Relaxed structures from a DFT study of In on Si's site at the perfect screw dislocation in Si (Fd-3m)

They can include metastable forms and reference structures, such as a clean host or a free molecule. Learned potentials proposed many of the starting structures, and made any amorphous part.

The defect in the dipole's cell (InSi575, charge -1), relaxed in r2SCAN:
576
Lattice="20.3435 -18.8596 1.9249 19.8426 18.8596 -1.9245 0 0 15.3992" pbc="T T T"
Si 28.893 9.819 -0.96
Si 13.286 8.965 -0.685
Si 26.657 9.079 -0.74
Si 24.425 5.96 -0.559
Si 13.281 6.61 -0.622
Si 24.412 13.012 -0.576
Si 17.765 5.876 -0.459
Si 19.984 6.684 -0.451
Si 19.974 9.041 -0.493
Si 15.506 9.773 -0.549
Si 22.194 9.851 -0.538
Si 15.505 12.131 -0.516
Si 22.188 12.208 -0.485
Si 17.723 12.934 -0.443
Si 17.793 3.522 -0.319
Si 17.702 15.29 -0.312
Si 19.913 16.107 -0.292
Si 15.732 0.364 -0.027
Si 39.065 0.388 0.008
Si 19.853 18.459 -0.046
Si 13.568 -0.452 0.05
Si 5.596 0.443 0.081
Si 28.79 0.522 0.264
Si 24.646 -3.491 0.409
Si 13.504 -2.811 0.361
Si 5.487 2.787 0.359
Si 34.523 3.467 0.386
Si 26.876 -2.697 0.529
Si 32.306 2.643 0.505
Si 11.319 -3.7 0.643
Si 7.719 3.51 0.609
Si 11.308 -6.019 0.717
Si 7.712 5.885 0.706
Si 29.148 -6.675 0.847
Si 30.035 6.697 0.838
Si 29.148 -9.037 0.925
Si 30.035 9.048 0.917
Si 9.056 -6.683 1.04
Si 9.928 9.014 0.977
Si 9.928 6.651 1.054
Si 31.362 -5.901 1.19
Si 27.777 3.74 1.233
Si 27.792 6.044 1.162
Si 12.163 9.761 1.196
Si 25.546 9.851 1.236
Si 31.353 -3.525 1.285
Si 14.411 5.845 1.349
Si 25.545 12.215 1.299
Si 6.763 -2.663 1.377
Si 12.205 2.677 1.352
Si 16.634 6.645 1.441
Si 23.324 6.715 1.399
Si 16.627 9.002 1.392
Si 23.316 9.07 1.37
Si 18.848 9.807 1.432
Si 14.381 12.912 1.397
Si 4.545 -3.485 1.499
Si 33.586 -2.804 1.533
Si 25.585 2.959 1.485
Si 14.426 3.486 1.495
Si 21.106 5.904 1.481
Si 18.839 12.163 1.476
Si 21.056 12.972 1.464
Si 10.284 -0.549 1.603
Si 18.918 2.735 1.639
Si 21.13 3.547 1.614
Si 21.029 15.325 1.604
Si 33.488 -0.459 1.807
Si 23.151 -0.46 1.933
Si 2.199 0.419 1.906
Si 12.402 0.353 1.884
Si 18.987 0.384 1.908
Si 35.707 0.359 1.908
In 25.457 0.45 1.873
Si 16.781 -0.429 1.957
Si 6.676 -0.338 2.027
Si 19.159 -16.12 2.179
Si 21.369 -15.303 2.201
Si 21.261 -3.576 2.22
Si 16.834 -2.782 2.189
Si 21.349 -12.949 2.333
Si 19.075 -6.718 2.342
Si 14.623 -3.586 2.291
Si 23.456 -2.757 2.269
Si 35.656 2.703 2.261
Si 4.362 3.577 2.285
Si 16.878 -12.226 2.371
Si 23.567 -12.145 2.41
Si 16.869 -9.87 2.423
Si 23.568 -9.787 2.444
Si 19.088 -9.069 2.383
Si 14.636 -5.939 2.42
Si 21.288 -5.92 2.357
Si 14.655 -13.03 2.46
Si 25.793 -6.622 2.521
Si 10.154 -2.773 2.511
Si 31.145 3.47 2.549
Si 12.423 -9.079 2.62
Si 25.788 -8.978 2.583
Si 12.423 -6.733 2.629
Si 28.045 -3.489 2.59
Si 28.033 -5.858 2.708
Si 8.814 2.869 2.656
Si 31.149 5.84 2.687
Si 28.799 0.539 2.822
Si 8.71 0.563 2.931
Si 28.894 9.832 2.897
Si 7.935 -5.866 3.033
Si 11.061 5.848 3.047
Si 32.509 -6.748 3.114
Si 28.893 2.853 3.071
Si 26.66 6.722 3.149
Si 26.663 9.077 3.142
Si 7.946 -3.497 3.153
Si 30.255 -2.771 3.234
Si 11.062 3.482 3.185
Si 13.285 6.634 3.234
Si 13.279 8.997 3.171
Si 24.425 5.96 3.34
Si 15.506 9.781 3.301
Si 22.191 9.843 3.311
Si 15.498 12.137 3.334
Si 24.409 13.001 3.263
Si 24.462 3.615 3.434
Si 17.758 5.868 3.389
Si 19.978 6.677 3.395
Si 19.971 9.034 3.355
Si 22.186 12.2 3.362
Si 17.717 12.942 3.409
Si 34.714 -3.591 3.451
Si 3.395 -2.716 3.482
Si 15.565 2.698 3.477
Si 17.781 3.511 3.526
Si 17.694 15.298 3.542
Si 36.926 -2.785 3.553
Si 22.258 2.764 3.552
Si 19.905 16.11 3.563
Si 3.242 -0.376 3.82
Si 26.862 -0.429 3.839
Si 36.879 -0.431 3.784
Si 15.601 0.355 3.831
Si 39.084 0.386 3.834
Si 19.834 18.46 3.829
Si 13.377 -0.46 3.932
Si 20.064 -0.398 3.889
Si 5.407 0.438 3.899
Si 22.242 0.41 3.85
Si 32.52 0.352 3.856
Si 22.495 -16.092 4.1
Si 18.03 -15.345 4.137
Si 17.95 -3.571 4.132
Si 20.159 -2.754 4.111
Si 30.402 -0.544 4.13
Si 13.49 -2.804 4.21
Si 5.473 2.796 4.21
Si 34.518 3.486 4.248
Si 18.006 -12.989 4.276
Si 24.689 -12.929 4.337
Si 20.227 -12.181 4.268
Si 20.22 -9.824 4.31
Si 15.753 -6.729 4.334
Si 22.438 -6.662 4.305
Si 17.97 -5.927 4.261
Si 24.646 -3.488 4.254
Si 13.536 -12.247 4.432
Si 15.755 -9.087 4.365
Si 22.443 -9.02 4.356
Si 24.661 -5.849 4.404
Si 26.889 -2.713 4.413
Si 32.298 2.677 4.383
Si 26.912 -12.148 4.509
Si 13.538 -9.892 4.499
Si 26.912 -9.793 4.523
Si 11.258 -3.526 4.458
Si 7.658 3.686 4.496
Si 11.267 -5.9 4.554
Si 7.671 6.004 4.572
Si 29.148 -6.685 4.701
Si 30.016 6.647 4.68
Si 29.143 -9.044 4.771
Si 9.932 9.023 4.828
Si 30.018 9.011 4.76
Si 9.051 -6.666 4.9
Si 9.924 6.666 4.898
Si 31.402 -6.021 5.026
Si 27.8 5.88 5.024
Si 31.417 -3.702 5.099
Si 27.809 3.504 5.117
Si 12.161 9.776 5.074
Si 25.53 9.877 5.086
Si 6.773 -2.695 5.198
Si 12.215 2.647 5.229
Si 14.41 5.831 5.196
Si 16.628 9 5.24
Si 23.306 9.084 5.23
Si 25.53 12.229 5.153
Si 4.551 -3.502 5.336
Si 14.434 3.468 5.348
Si 21.096 5.907 5.331
Si 16.633 6.64 5.291
Si 23.305 6.734 5.262
Si 18.85 9.806 5.28
Si 18.843 12.164 5.322
Si 14.384 12.914 5.256
Si 21.063 12.975 5.311
Si 33.601 -2.813 5.383
Si 25.579 2.777 5.351
Si 21.04 15.331 5.449
Si 8.69 0.532 5.451
Si 18.908 2.736 5.485
Si 21.125 3.549 5.452
Si 33.673 -0.454 5.694
Si 6.571 -0.372 5.732
Si 25.706 0.43 5.668
Si 16.755 -0.436 5.771
Si 23.469 -0.374 5.754
Si 2.197 0.416 5.805
Si 18.935 0.384 5.75
Si 35.836 0.36 5.77
Si 12.298 0.322 5.878
Si 19.166 -16.124 6.024
Si 21.377 -15.314 6.048
Si 16.82 -2.787 6.031
Si 14.611 -3.597 6.138
Si 21.291 -3.529 6.068
Si 23.509 -2.715 6.121
Si 35.675 2.701 6.103
Si 4.358 3.574 6.141
Si 21.354 -12.958 6.182
Si 16.882 -12.213 6.225
Si 19.099 -9.051 6.236
Si 19.094 -6.694 6.195
Si 21.314 -5.886 6.206
Si 14.661 -13.017 6.321
Si 23.573 -12.155 6.261
Si 16.878 -9.856 6.276
Si 23.566 -9.8 6.294
Si 14.629 -5.951 6.262
Si 12.405 -9.093 6.442
Si 25.793 -9.019 6.428
Si 12.406 -6.735 6.431
Si 25.787 -6.659 6.366
Si 28.024 -3.54 6.435
Si 8.822 2.754 6.362
Si 31.121 3.475 6.428
Si 10.163 -2.883 6.504
Si 31.133 5.845 6.547
Si 28.019 -5.894 6.57
Si 30.36 -0.584 6.649
Si 28.889 9.811 6.74
Si 10.264 -0.578 6.781
Si 7.917 -5.861 6.893
Si 30.264 -2.892 6.943
Si 11.044 5.842 6.888
Si 32.504 -6.729 7.012
Si 7.916 -3.496 7.032
Si 11.03 3.475 7.006
Si 26.651 6.722 6.95
Si 13.286 8.964 7.014
Si 26.654 9.071 6.962
Si 28.911 2.749 7.066
Si 13.281 6.609 7.077
Si 15.505 9.772 7.15
Si 24.411 13.013 7.125
Si 17.762 5.877 7.242
Si 24.435 5.924 7.159
Si 19.981 6.683 7.25
Si 19.973 9.041 7.208
Si 22.191 9.857 7.168
Si 15.505 12.13 7.183
Si 22.185 12.213 7.219
Si 34.712 -3.592 7.307
Si 3.415 -2.718 7.323
Si 15.581 2.706 7.336
Si 24.453 3.565 7.277
Si 17.723 12.934 7.256
Si 36.921 -2.783 7.414
Si 22.239 2.763 7.396
Si 17.793 3.523 7.38
Si 17.703 15.29 7.388
Si 19.913 16.109 7.407
Si 32.392 0.316 7.56
Si 22.288 0.409 7.629
Si 3.373 -0.375 7.678
Si 20.077 -0.402 7.687
Si 26.655 -0.372 7.716
Si 36.879 -0.433 7.683
Si 15.719 0.363 7.681
Si 39.066 0.389 7.709
Si 19.856 18.46 7.653
Si 13.559 -0.454 7.755
Si 5.597 0.442 7.78
Si 22.49 -16.09 7.961
Si 18.041 -15.338 7.982
Si 17.942 -3.565 7.977
Si 20.154 -2.753 7.955
Si 28.781 0.526 7.977
Si 18.014 -12.984 8.123
Si 20.232 -12.178 8.114
Si 17.965 -5.921 8.109
Si 24.648 -3.504 8.103
Si 13.501 -2.814 8.062
Si 5.487 2.786 8.059
Si 34.523 3.467 8.085
Si 24.691 -12.93 8.197
Si 20.224 -9.823 8.158
Si 15.75 -9.083 8.215
Si 22.445 -9.018 8.202
Si 15.746 -6.726 8.185
Si 22.439 -6.662 8.154
Si 24.663 -5.863 8.249
Si 26.872 -2.699 8.247
Si 32.304 2.644 8.206
Si 13.522 -12.234 8.284
Si 13.523 -9.869 8.346
Si 11.316 -3.704 8.343
Si 7.719 3.508 8.309
Si 26.906 -12.131 8.409
Si 26.91 -9.781 8.403
Si 11.305 -6.023 8.417
Si 7.712 5.882 8.407
Si 30.013 6.665 8.539
Si 29.149 -9.047 8.629
Si 29.15 -6.687 8.555
Si 30.02 9.025 8.616
Si 9.053 -6.689 8.741
Si 9.932 9.003 8.677
Si 9.93 6.643 8.754
Si 31.363 -5.905 8.892
Si 27.75 3.678 8.936
Si 27.76 5.999 8.863
Si 12.165 9.758 8.896
Si 25.545 9.849 8.935
Si 31.355 -3.53 8.988
Si 14.409 5.845 9.049
Si 25.544 12.214 8.998
Si 6.763 -2.663 9.078
Si 12.203 2.677 9.052
Si 16.631 6.646 9.141
Si 23.325 6.706 9.097
Si 16.625 9.003 9.092
Si 23.317 9.066 9.069
Si 18.846 9.808 9.132
Si 14.383 12.912 9.096
Si 4.544 -3.484 9.199
Si 33.586 -2.804 9.234
Si 25.562 2.792 9.215
Si 14.424 3.487 9.194
Si 21.105 5.902 9.18
Si 18.838 12.164 9.176
Si 21.053 12.979 9.164
Si 10.277 -0.551 9.302
Si 18.917 2.735 9.338
Si 21.131 3.544 9.312
Si 21.027 15.33 9.305
Si 33.476 -0.458 9.507
Si 25.496 0.433 9.539
Si 23.331 -0.381 9.62
Si 2.201 0.419 9.605
Si 12.393 0.353 9.585
Si 18.987 0.384 9.607
Si 35.701 0.359 9.607
Si 16.779 -0.432 9.657
Si 6.674 -0.338 9.728
Si 19.159 -16.12 9.878
Si 21.37 -15.304 9.901
Si 21.28 -3.537 9.914
Si 16.83 -2.785 9.889
Si 21.349 -12.949 10.033
Si 19.09 -6.699 10.041
Si 14.618 -3.59 9.992
Si 23.492 -2.723 9.963
Si 35.656 2.703 9.961
Si 4.362 3.576 9.985
Si 16.88 -12.221 10.071
Si 23.567 -12.146 10.11
Si 16.875 -9.862 10.123
Si 23.567 -9.789 10.144
Si 19.097 -9.056 10.083
Si 14.631 -5.945 10.12
Si 21.308 -5.892 10.054
Si 14.657 -13.028 10.159
Si 25.793 -6.628 10.222
Si 10.151 -2.775 10.21
Si 12.412 -9.093 10.319
Si 25.788 -8.983 10.283
Si 12.416 -6.744 10.329
Si 28.039 -3.497 10.295
Si 31.151 3.477 10.25
Si 28.032 -5.867 10.412
Si 8.813 2.868 10.357
Si 31.151 5.843 10.389
Si 28.805 0.555 10.499
Si 8.707 0.562 10.633
Si 28.892 9.827 10.596
Si 7.933 -5.868 10.733
Si 11.061 5.846 10.748
Si 32.512 -6.751 10.814
Si 28.903 2.862 10.777
Si 26.661 6.715 10.849
Si 26.661 9.073 10.839
Si 7.944 -3.499 10.853
Si 30.25 -2.774 10.933
Si 11.062 3.481 10.886
Si 13.285 6.634 10.934
Si 13.279 8.996 10.872
Si 24.437 5.933 11.021
Si 15.505 9.781 11.002
Si 22.189 9.85 11.003
Si 15.498 12.137 11.034
Si 24.408 13.002 10.961
Si 24.459 3.576 11.146
Si 17.757 5.87 11.087
Si 19.977 6.676 11.094
Si 19.971 9.034 11.053
Si 22.184 12.204 11.058
Si 17.717 12.942 11.109
Si 34.715 -3.592 11.151
Si 3.395 -2.714 11.182
Si 15.563 2.698 11.175
Si 17.78 3.513 11.225
Si 17.695 15.299 11.241
Si 36.927 -2.785 11.252
Si 22.247 2.766 11.261
Si 19.905 16.113 11.264
Si 26.767 -0.34 11.391
Si 3.243 -0.375 11.521
Si 36.881 -0.431 11.479
Si 15.593 0.355 11.526
Si 22.292 0.415 11.539
Si 39.086 0.387 11.531
Si 19.833 18.462 11.528
Si 13.371 -0.461 11.629
Si 20.099 -0.4 11.563
Si 5.407 0.439 11.6
Si 32.501 0.354 11.554
Si 22.496 -16.091 11.8
Si 18.031 -15.344 11.836
Si 17.952 -3.568 11.829
Si 20.164 -2.752 11.81
Si 30.383 -0.549 11.838
Si 13.487 -2.805 11.909
Si 5.474 2.797 11.911
Si 34.519 3.486 11.947
Si 18.008 -12.988 11.975
Si 24.689 -12.93 12.037
Si 20.228 -12.178 11.967
Si 20.222 -9.821 12.01
Si 15.756 -6.727 12.033
Si 22.441 -6.655 12.005
Si 17.974 -5.924 11.96
Si 24.639 -3.484 11.952
Si 13.537 -12.245 12.131
Si 15.757 -9.084 12.064
Si 22.445 -9.015 12.054
Si 24.665 -5.847 12.102
Si 26.86 -2.666 12.074
Si 32.297 2.68 12.086
Si 26.912 -12.15 12.209
Si 13.538 -9.891 12.198
Si 26.913 -9.795 12.224
Si 11.256 -3.528 12.157
Si 7.659 3.686 12.196
Si 11.264 -5.902 12.253
Si 7.671 6.005 12.273
Si 29.154 -6.7 12.394
Si 30.02 6.651 12.381
Si 29.146 -9.054 12.467
Si 9.932 9.023 12.528
Si 30.02 9.014 12.46
Si 9.05 -6.67 12.599
Si 9.925 6.665 12.599
Si 31.402 -6.023 12.724
Si 27.804 5.886 12.727
Si 31.412 -3.703 12.802
Si 27.812 3.512 12.824
Si 12.161 9.776 12.773
Si 25.531 9.878 12.782
Si 6.772 -2.695 12.898
Si 12.215 2.648 12.93
Si 14.411 5.832 12.897
Si 23.308 6.736 12.937
Si 16.628 9 12.94
Si 23.307 9.085 12.912
Si 25.531 12.23 12.85
Si 4.551 -3.501 13.036
Si 14.435 3.469 13.048
Si 21.098 5.907 13.028
Si 16.634 6.641 12.991
Si 18.85 9.806 12.98
Si 18.843 12.164 13.021
Si 14.383 12.914 12.956
Si 21.063 12.976 13.01
Si 33.599 -2.812 13.08
Si 25.581 2.788 13.075
Si 21.04 15.332 13.149
Si 8.69 0.533 13.153
Si 18.906 2.737 13.182
Si 21.122 3.549 13.165
Si 25.707 0.437 13.332
Si 33.674 -0.452 13.384
Si 6.572 -0.371 13.432
Si 18.943 0.384 13.422
Si 16.761 -0.436 13.451
Si 23.472 -0.369 13.469
Si 2.197 0.418 13.505
Si 35.837 0.361 13.461
Si 12.299 0.323 13.578
Si 19.166 -16.123 13.722
Si 21.378 -15.313 13.747
Si 16.822 -2.786 13.728
Si 14.613 -3.595 13.835
Si 21.292 -3.526 13.77
Si 23.509 -2.711 13.824
Si 35.676 2.701 13.802
Si 4.359 3.576 13.841
Si 21.355 -12.957 13.88
Si 16.883 -12.212 13.923
Si 19.1 -9.049 13.935
Si 19.095 -6.693 13.895
Si 21.315 -5.883 13.907
Si 14.662 -13.016 14.02
Si 23.573 -12.153 13.959
Si 16.879 -9.855 13.975
Si 23.567 -9.798 13.992
Si 14.63 -5.95 13.96
Si 12.407 -9.09 14.141
Si 25.794 -9.013 14.126
Si 12.407 -6.733 14.13
Si 25.79 -6.651 14.067
Si 28.013 -3.526 14.113
Si 8.822 2.755 14.063
Si 31.122 3.481 14.129
Si 28.024 -5.885 14.244
Si 10.164 -2.882 14.203
Si 31.139 5.852 14.248
Si 30.385 -0.573 14.36
Si 10.266 -0.577 14.481
Si 7.918 -5.86 14.591
Si 30.255 -2.881 14.639
Si 11.044 5.844 14.59
Si 32.504 -6.728 14.712
Si 7.917 -3.496 14.731
Si 11.031 3.477 14.707
Si 26.655 6.732 14.651
Si 28.915 2.759 14.772
Si 34.711 -3.592 15.006
Si 3.415 -2.718 15.023
Si 15.583 2.706 15.035
Si 24.442 3.622 14.971
Si 36.921 -2.782 15.113
Si 22.245 2.763 15.104
Si 26.73 -0.416 15.288
Si 32.416 0.319 15.258
Si 22.253 0.402 15.33
Si 3.372 -0.374 15.378
Si 20.054 -0.402 15.368
Si 36.878 -0.432 15.379
Si 22.49 -16.089 15.661
Si 18.042 -15.338 15.681
Si 17.943 -3.565 15.675
Si 20.154 -2.754 15.658
Si 18.014 -12.985 15.822
Si 20.232 -12.178 15.812
Si 17.964 -5.922 15.808
Si 24.691 -12.928 15.897
Si 20.224 -9.823 15.858
Si 15.752 -9.083 15.914
Si 22.445 -9.017 15.901
Si 15.746 -6.725 15.883
Si 22.44 -6.661 15.856
Si 24.663 -5.852 15.949
Si 13.526 -12.23 15.983
Si 13.525 -9.865 16.045
Si 26.906 -12.127 16.108
Si 26.91 -9.777 16.102
